Relaxed surfaces of Ba4Bi2RhIrO10 (C2)

Miller indices refer to the conventional cell with roughly a = 10.5 Å, b = 5.8 Å, c = 19.2 Å, beta = 90.0°. A slab's termination, or an adsorbate's site, needn't be the most stable one. Unless it was free, the lattice is the bulk crystal's, which may come from another functional.

A (001) slab (8 Ba, 4 Bi, 2 Ir, 20 O and 2 Rh atoms), relaxed in r2SCAN with the first 18 atoms held:
36
Lattice="5.727 0 0 2.8635 5.3003 0 0 0 34.1285" pbc="T T F"
O 5.776 1.905 12.762
Ba 2.855 2.108 12.762
O 3.974 4.732 12.761
O 7.166 5.022 12.759
Ir 5.694 0.35 14.146
Ba 5.716 3.877 14.717
O 1.714 1.007 15.068
O 2.759 3.915 15.331
O 4.658 1.523 15.59
Bi 2.845 1.956 16.508
O 2.941 0.004 17.631
Ba 5.726 0.004 17.631
Bi 5.709 3.352 18.753
O 7.522 3.785 19.672
O 5.622 1.393 19.93
O 4.578 4.301 20.193
Ba 2.853 1.431 20.544
Ir 2.831 4.958 21.115
O 5.906 5.093 8.138
Ba 2.883 5.164 8.246
Bi 2.877 1.741 8.914
O 4.661 1.518 9.933
O 2.785 3.873 10.255
O 1.682 1.018 10.414
Ba 5.732 3.829 10.789
Rh 5.704 0.335 11.381
O 4.277 0.262 22.478
O 1.091 0.572 22.523
Ba 5.7 3.208 22.523
O 2.917 3.419 22.51
Rh 2.787 4.932 23.9
Ba 2.778 1.388 24.391
O 4.497 4.311 24.903
O 5.411 1.464 24.981
O 7.311 3.686 25.087
Bi 5.649 3.154 26.15

A (001) slab (16 Ba, 8 Bi, 4 Ir, 40 O and 4 Rh atoms), relaxed in r2SCAN with the first 44 atoms held:
72
Lattice="5.727 0 0 0 10.6006 0 0 0 35.261" pbc="T T F"
O 4.302 0.278 12.772
O 1.111 0.568 12.769
Ba 5.719 3.192 12.769
O 2.912 3.395 12.769
O 1.439 5.578 12.772
O 3.974 5.868 12.769
Ba 2.855 8.493 12.769
O 0.049 8.695 12.769
Rh 2.844 4.957 14.161
Rh 5.707 10.257 14.161
Ba 2.853 1.425 14.713
Ba 5.716 6.725 14.713
O 4.59 4.288 15.067
O 1.726 9.588 15.067
O 5.625 1.394 15.328
O 2.761 6.694 15.328
O 1.794 3.791 15.601
O 4.658 9.091 15.601
Bi 5.716 3.349 16.498
Bi 2.852 8.649 16.498
Ba 0.007 0 17.631
O 2.943 0 17.631
O 0.08 5.3 17.631
Ba 2.87 5.3 17.631
Bi 2.852 1.951 18.763
Bi 5.716 7.252 18.763
O 4.658 1.509 19.66
O 1.794 6.81 19.66
O 2.761 3.907 19.933
O 5.625 9.207 19.933
O 1.726 1.013 20.194
O 4.59 6.313 20.194
Ba 5.716 3.875 20.549
Ba 2.853 9.175 20.549
Rh 5.707 0.344 21.1
Rh 2.844 5.644 21.1
O 0.049 1.905 22.492
Ba 2.855 2.108 22.492
O 3.974 4.732 22.492
O 1.439 5.022 22.489
O 2.912 7.205 22.492
Ba 5.719 7.408 22.492
O 1.111 10.032 22.492
O 4.302 10.323 22.489
Ba 5.676 10.448 8.198
O 3.156 10.55 8.156
Bi 2.839 8.55 8.988
Bi 5.71 3.339 9.075
O 5.636 1.448 10.139
O 1.655 3.77 10.144
O 4.623 8.929 10.064
O 2.657 6.689 10.299
O 4.52 4.261 10.449
O 1.626 9.543 10.379
Ba 2.841 1.375 10.737
Ba 5.713 6.684 10.853
Ir 2.814 4.961 11.39
Ir 5.684 10.218 11.395
Ir 5.678 0.34 23.871
Ir 2.82 5.683 23.866
Ba 2.85 9.216 24.408
Ba 5.705 3.926 24.524
O 1.656 1.04 24.812
O 4.49 6.357 24.882
O 5.52 9.212 24.962
O 4.519 1.53 25.117
O 2.772 3.852 25.122
O 1.76 6.972 25.197
Bi 2.846 1.961 26.186
Bi 5.702 7.351 26.273
O 0.292 5.351 27.105
Ba 2.813 5.453 27.063

A (100) slab (16 Ba, 8 Bi, 4 Ir, 40 O and 4 Rh atoms), relaxed in r2SCAN with the first 26 atoms held:
72
Lattice="5.727 0 0 0 19.461 0 0 0 25.3122" pbc="T T F"
O 1.111 4.861 10.576
O 1.714 12.293 11.01
O 1.726 16.897 11.018
O 5.625 2.302 11.4
Ba 2.853 2.917 11.432
Ba 2.853 6.816 11.432
O 5.622 7.431 11.394
O 4.658 11.771 11.526
O 4.658 17.431 11.515
O 0.049 14.598 11.909
Bi 2.845 10.852 11.959
Bi 2.852 18.328 11.957
Ba 2.855 14.598 12.112
Ba 5.719 4.861 13.2
Bi 5.716 1.131 13.355
O 2.912 4.86 13.403
Bi 5.709 8.607 13.353
O 1.794 2.028 13.798
O 1.795 7.688 13.786
O 2.759 12.028 13.918
Ba 5.716 12.643 13.88
Ba 5.716 16.541 13.88
O 2.761 17.157 13.912
O 4.59 2.562 14.295
O 4.578 7.166 14.302
O 3.974 14.598 14.736
Bi 2.859 1.173 7.94
Bi 2.851 8.551 7.928
O 0.067 4.862 8.17
Ba 2.846 4.867 8.174
O 4.596 2.074 8.476
O 4.591 7.634 8.457
O 5.55 12.007 8.662
Ba 2.872 12.616 8.676
Ba 2.879 16.561 8.687
O 5.548 17.178 8.663
O 1.741 2.526 9.021
O 1.708 7.228 9.039
O 2.863 9.954 9.467
O 1.128 14.59 9.49
O 2.863 19.228 9.476
Rh 5.712 3.467 9.622
Ir 5.694 6.248 9.627
Ba 5.721 9.841 9.771
O 4.277 14.589 9.753
Ba 0.003 19.336 9.763
O 4.298 4.858 10.292
Ir 5.687 13.204 10.341
Rh 5.698 15.992 10.333
Rh 2.835 3.467 14.98
Ir 2.823 6.254 14.972
O 1.434 14.601 15.02
Ba 2.867 0.123 15.55
Ba 2.857 9.618 15.541
O 1.413 4.87 15.559
Ir 2.83 13.211 15.685
Rh 2.849 15.992 15.69
O 5.726 0.231 15.836
O 3.991 4.868 15.822
O 0 9.505 15.846
O 4.571 12.231 16.273
O 4.604 16.933 16.291
O 2.684 2.281 16.649
Ba 0.016 2.898 16.625
Ba 0.009 6.843 16.637
O 2.686 7.452 16.65
O 1.732 17.385 16.836
O 1.728 11.825 16.856
O 2.931 14.596 17.142
Ba 5.71 14.592 17.138
Bi 5.714 10.908 17.384
Bi 5.722 18.286 17.372

A (110) slab (24 Ba, 12 Bi, 6 Ir, 60 O and 6 Rh atoms), relaxed in r2SCAN with the first 42 atoms held:
108
Lattice="6.0243 0 0 0.0069 19.461 0 0 0 30.3283" pbc="T T F"
Ba 3.414 2.918 12.183
Ba 3.416 6.817 12.184
O 0.071 7.168 12.337
O 0.071 2.564 12.351
O 4.625 0 12.941
O 4.63 9.731 12.939
Ba 5.927 12.645 13.539
Ba 5.929 16.544 13.539
O 2.477 11.772 13.727
O 2.489 17.432 13.732
Bi 0.361 1.133 13.788
Bi 0.369 8.609 13.783
Ba 0.498 4.863 13.864
O 3.735 4.86 14.004
O 4.231 14.603 14.269
O 1.61 14.6 14.528
O 2.125 2.303 14.638
O 2.133 7.432 14.638
O 5.138 2.031 15.166
O 5.15 7.69 15.172
Ir 3.016 13.216 15.196
Rh 3.016 15.993 15.21
Ba 3.299 0.001 15.396
Ba 3.306 9.731 15.389
Rh 3.614 3.47 15.536
Ir 3.626 6.247 15.527
O 4.578 12.031 15.958
O 4.584 17.16 15.963
O 2.274 4.862 16.097
O 4.955 4.863 16.338
O 1.608 12.294 16.421
O 1.598 16.899 16.428
O 3.281 14.601 16.639
Ba 0.097 14.6 16.901
Bi 0.235 10.854 16.965
Bi 0.237 18.33 16.972
Ba 0.692 2.919 17.222
Ba 0.694 6.818 17.222
O 3.373 2.565 17.39
O 3.374 7.169 17.376
O 1.903 0.001 17.98
O 1.908 9.732 17.977
Bi 3.044 1.56 8.506
Bi 3.066 8.172 8.504
O 5.767 17.167 8.731
O 5.756 12.024 8.754
Ba 2.911 12.554 8.763
Ba 2.944 16.645 8.761
O 0.432 4.863 8.948
Ba 3.844 4.859 8.948
O 3.267 10.041 9.194
O 3.277 19.151 9.18
O 1.188 14.593 9.366
O 4.432 14.585 9.417
O 4.624 2.367 9.647
O 4.637 7.403 9.699
O 1.686 1.998 9.98
O 1.677 7.736 9.961
Ba 5.912 9.903 10.136
Ba 5.912 19.254 10.117
Ir 5.87 13.336 10.169
Rh 5.881 15.88 10.177
Ir 0.319 6.246 10.449
Rh 0.325 3.474 10.455
O 1.289 12.147 10.991
O 1.309 17.049 10.996
O 5.017 4.859 11.137
O 1.663 4.873 11.19
O 4.306 12.278 11.209
O 4.307 16.939 11.22
O 6.014 14.574 11.794
Bi 2.954 10.827 11.931
Bi 2.951 18.375 11.936
Ba 2.826 14.624 11.959
Ba 3.209 12.588 18.556
Ba 3.21 16.632 18.573
O 5.865 11.954 18.651
O 5.854 17.291 18.675
Bi 3.562 1.159 18.878
Ba 3.72 4.848 18.854
Bi 3.574 8.575 18.87
O 0.879 4.892 19.047
O 1.437 14.599 19.474
O 5.295 2.454 19.677
O 5.316 7.271 19.689
O 4.821 14.586 19.694
O 2.28 2.312 20.04
O 2.296 7.37 20.013
Ir 0.2 13.197 20.35
Rh 0.194 16.008 20.367
Ba 0.524 0.04 20.631
Ba 0.543 9.695 20.6
Rh 0.678 3.55 20.671
Ir 0.703 6.151 20.677
O 1.914 12.044 20.876
O 1.926 17.155 20.909
O 4.974 11.748 21.156
O 4.939 17.441 21.166
O 5.3 4.875 21.316
O 2.079 4.881 21.547
Ba 3.005 14.624 21.717
O 0.324 14.583 21.754
O 0.418 2.264 22.105
Ba 3.787 2.835 22.104
Ba 3.769 6.883 22.092
O 0.507 7.462 22.079
Bi 3.327 11.271 22.365
Bi 3.322 17.928 22.398

A (201) slab (24 Ba, 12 Bi, 6 Ir, 60 O and 6 Rh atoms), relaxed in r2SCAN with the first 65 atoms held:
108
Lattice="5.727 0 0 2.8635 20.1678 0 0 0 33.4858" pbc="T T F"
Bi 5.709 9.184 12.178
O 7.166 15.406 12.217
Rh 2.844 16.91 12.452
O 1.795 8.411 12.837
O 4.59 17.96 12.86
Ba 5.719 5.529 13.015
O 2.912 5.582 13.21
Ir 2.831 14.232 13.187
O 7.521 18.605 13.199
Bi 5.716 19.587 13.39
O 4.578 8.043 13.472
Ba 2.862 10.779 13.767
O 5.804 10.779 13.767
Bi 5.716 1.972 14.144
O 4.578 13.515 14.063
O 1.794 2.953 14.335
Ir 2.831 7.326 14.347
O 2.912 15.976 14.324
Ba 5.719 16.029 14.52
O 4.59 3.599 14.674
O 7.522 13.147 14.698
Rh 2.844 4.649 15.082
O 1.439 6.152 15.317
Bi 5.709 12.375 15.357
O 3.974 6.231 15.597
O 5.625 18.971 15.584
O 2.759 8.925 15.711
Ba 2.853 18.369 15.715
Ba 5.716 8.342 15.909
Ba 2.87 1.391 16.324
O 5.807 1.391 16.324
Ba 2.853 14.607 16.74
Ba 5.716 4.581 16.934
O 5.622 14.024 16.938
O 2.761 3.978 17.065
O 6.838 16.719 17.052
Bi 2.845 10.575 17.292
O 4.302 16.797 17.331
Rh 5.707 18.301 17.567
O 4.658 9.802 17.951
O 7.453 19.351 17.974
Ba 2.855 6.92 18.129
O 5.776 6.973 18.325
Ir 5.694 15.623 18.302
O 4.658 19.996 18.314
Bi 5.716 0.81 18.505
O 1.714 9.434 18.586
O 2.941 12.17 18.882
Ba 5.726 12.17 18.882
O 7.441 14.906 19.177
Bi 2.852 3.363 19.259
O 4.658 4.344 19.45
O 5.776 17.367 19.439
Ir 5.694 8.717 19.462
Ba 2.855 17.42 19.634
O 1.726 4.99 19.789
O 4.658 14.538 19.812
Rh 5.707 6.039 20.197
O 4.302 7.543 20.432
Bi 2.845 13.766 20.471
O 5.625 0.194 20.699
O 1.111 7.622 20.712
O 5.622 10.316 20.825
Ba 5.716 19.76 20.829
Ba 2.853 9.733 21.023
Ba 2.874 4.359 8.217
O 5.905 4.251 8.286
O 1.676 6.697 8.589
Bi 2.876 0.605 8.945
O 4.638 1.586 9.152
Ir 5.899 5.917 9.429
O 1.779 2.181 9.656
Rh 5.718 3.183 10.007
O 4.322 4.706 10.339
O 2.706 17.593 10.538
O 1.116 4.7 10.639
Ba 5.751 17.03 10.695
O 5.643 7.381 10.811
O 5.762 19.818 10.821
Ba 2.926 7.014 10.887
Ba 2.885 19.993 10.999
Ba 5.782 13.177 11.798
Ba 2.91 3.146 11.91
O 5.548 2.401 11.954
O 2.709 12.599 11.996
O 4.012 15.328 12.003
Ba 5.745 2.907 21.607
O 2.877 3.092 21.79
Ba 5.739 15.891 21.809
Ba 2.906 5.906 21.954
O 5.552 5.301 22.095
O 2.747 15.363 22.124
O 4.05 18.085 22.195
O 7.205 18.162 22.4
Bi 5.796 11.587 22.629
O 2.143 11.579 22.747
Rh 2.877 19.681 22.691
O 1.752 0.598 23.042
O 4.606 1.158 23.407
Ir 2.855 17.011 23.444
Bi 2.882 2.18 23.685
Ba 2.89 13.697 24.052
O 4.568 16.169 24.263
O 5.823 13.534 24.453
O 2.96 18.738 24.479
Ba 5.738 18.668 24.463
O 7.459 16.045 24.963
Bi 5.742 15.18 25.672

A (001) slab (8 Ba, 4 Bi, 2 Ir, 20 O and 2 Rh atoms), relaxed in r2SCAN with the first 18 atoms held:
36
Lattice="5.727 0 0 2.8635 5.3003 0 0 0 34.1388" pbc="T T F"
O 4.302 0.278 12.772
O 1.111 0.568 12.769
Ba 5.719 3.192 12.769
O 2.912 3.395 12.769
Rh 2.844 4.957 14.161
Ba 2.853 1.425 14.713
O 4.59 4.288 15.067
O 5.625 1.394 15.328
O 7.521 3.791 15.601
Bi 5.716 3.349 16.498
Ba 0.007 0 17.631
O 2.943 0 17.631
Bi 2.852 1.951 18.763
O 4.658 1.509 19.66
O 2.761 3.907 19.933
O 1.726 1.013 20.194
Ba 5.716 3.875 20.549
Rh 5.707 0.344 21.1
O 3.055 0.205 8.156
Ba 5.742 0.128 8.262
Bi 5.74 3.552 8.911
O 7.523 3.755 9.958
O 5.655 1.434 10.267
O 4.54 4.282 10.417
Ba 2.871 1.464 10.791
Ir 2.829 4.958 11.394
O 5.778 1.897 22.506
Ba 2.836 2.1 22.51
O 3.959 4.74 22.512
O 7.146 5.043 22.465
Ir 5.646 0.375 23.884
Ba 5.644 3.919 24.394
O 1.621 0.999 24.914
O 2.568 3.843 24.963
O 4.455 1.611 25.099
Bi 2.787 2.158 26.16

A (001) slab (16 Ba, 8 Bi, 4 Ir, 40 O and 4 Rh atoms), relaxed in r2SCAN with the first 39 atoms held:
72
Lattice="5.727 0 0 2.8635 5.3003 0 0 0 53.5896" pbc="T T F"
Bi 2.845 1.956 16.508
O 2.941 0.004 17.631
Ba 5.726 0.004 17.631
Bi 5.709 3.352 18.753
O 7.522 3.785 19.672
O 5.622 1.393 19.93
O 4.578 4.301 20.193
Ba 2.853 1.431 20.544
Ir 2.831 4.958 21.115
O 4.302 0.286 22.502
O 1.111 0.576 22.5
Ba 5.719 3.2 22.499
O 2.912 3.403 22.499
Rh 2.844 4.964 23.892
Ba 2.853 1.433 24.443
O 4.59 4.295 24.797
O 5.625 1.401 25.059
O 7.521 3.799 25.331
Bi 5.716 3.357 26.229
Ba 0.007 0.008 27.361
O 2.943 0.008 27.361
Bi 2.852 1.959 28.494
O 4.658 1.517 29.391
O 2.761 3.915 29.664
O 1.726 1.021 29.925
Ba 5.716 3.883 30.279
Rh 5.707 0.351 30.83
O 5.776 1.913 32.223
Ba 2.855 2.116 32.223
O 3.974 4.74 32.222
O 7.166 5.03 32.22
Ir 5.694 0.358 33.607
Ba 5.716 3.885 34.178
O 1.714 1.015 34.529
O 2.759 3.923 34.792
O 4.658 1.531 35.051
Bi 2.845 1.964 35.969
O 2.941 0.012 37.092
Ba 5.726 0.012 37.092
O 5.897 5.102 8.136
Ba 2.861 5.176 8.264
Bi 2.856 1.748 8.905
O 4.618 1.527 9.96
O 2.75 3.874 10.268
O 1.639 1.015 10.383
Ba 5.711 3.838 10.797
Rh 5.678 0.339 11.393
Ba 2.84 2.112 12.712
O 5.762 1.909 12.771
O 3.966 4.743 12.761
O 7.157 5.023 12.781
Ir 5.696 0.356 14.159
Ba 5.712 3.878 14.721
O 1.725 1.02 15.052
O 2.77 3.919 15.337
O 4.669 1.526 15.609
Bi 5.708 3.36 38.221
O 7.532 3.793 39.119
O 5.62 1.397 39.395
O 4.587 4.319 39.662
Ba 2.843 1.435 39.997
Ir 2.828 4.96 40.578
O 4.269 0.26 41.936
O 1.082 0.574 41.989
Ba 5.691 3.208 41.99
O 2.911 3.419 41.971
Rh 2.776 4.931 43.363
Ba 2.768 1.386 43.851
O 5.397 1.461 44.446
O 4.485 4.311 44.37
O 7.297 3.682 44.543
Bi 5.639 3.152 45.613

A (001) slab (16 Ba, 8 Bi, 4 Ir, 40 O and 4 Rh atoms), relaxed in r2SCAN with the first 39 atoms held:
72
Lattice="5.727 0 0 2.8635 5.3003 0 0 0 53.5999" pbc="T T F"
Bi 5.716 3.349 16.498
Ba 0.007 0 17.631
O 2.943 0 17.631
Bi 2.852 1.951 18.763
O 4.658 1.509 19.66
O 2.761 3.907 19.933
O 1.726 1.013 20.194
Ba 5.716 3.875 20.549
Rh 5.707 0.344 21.1
O 5.776 1.905 22.492
Ba 2.855 2.108 22.492
O 3.974 4.732 22.492
O 7.166 5.022 22.489
Ir 5.694 0.35 23.877
Ba 5.716 3.877 24.447
O 1.714 1.007 24.799
O 2.759 3.915 25.062
O 4.658 1.523 25.32
Bi 2.845 1.956 26.239
O 2.941 0.004 27.361
Ba 5.726 0.004 27.361
Bi 5.709 3.352 28.483
O 7.522 3.785 29.402
O 5.622 1.393 29.66
O 4.578 4.301 29.923
Ba 2.853 1.431 30.275
Ir 2.831 4.958 30.845
O 4.302 0.286 32.233
O 1.111 0.576 32.23
Ba 5.719 3.2 32.23
O 2.912 3.403 32.23
Rh 2.844 4.964 33.622
Ba 2.853 1.433 34.174
O 4.59 4.295 34.528
O 5.625 1.401 34.789
O 7.521 3.799 35.062
Bi 5.716 3.357 35.959
Ba 0.007 0.008 37.092
O 2.943 0.008 37.092
O 3.052 0.204 8.153
Ba 5.729 0.13 8.277
Bi 5.726 3.555 8.905
O 7.492 3.755 9.982
O 5.631 1.441 10.28
O 4.509 4.295 10.394
Ba 2.857 1.463 10.8
Ir 2.812 4.96 11.406
Ba 5.711 3.191 12.724
O 4.299 0.283 12.793
O 1.107 0.563 12.773
O 2.902 3.395 12.776
Rh 2.847 4.954 14.174
Ba 2.851 1.425 14.717
O 4.599 4.279 15.054
O 5.636 1.389 15.337
O 7.53 3.789 15.616
Bi 2.852 1.959 38.228
O 4.666 1.518 39.11
O 2.762 3.917 39.399
O 1.733 1.014 39.659
Ba 5.709 3.887 40
Rh 5.706 0.357 40.561
O 7.14 5.061 41.923
O 5.774 1.913 41.963
Ba 2.829 2.117 41.975
O 3.953 4.754 41.976
Ir 5.638 0.393 43.344
Ba 5.637 3.937 43.851
O 1.61 1.019 44.376
O 2.557 3.864 44.428
O 4.442 1.633 44.549
Bi 2.779 2.177 45.621
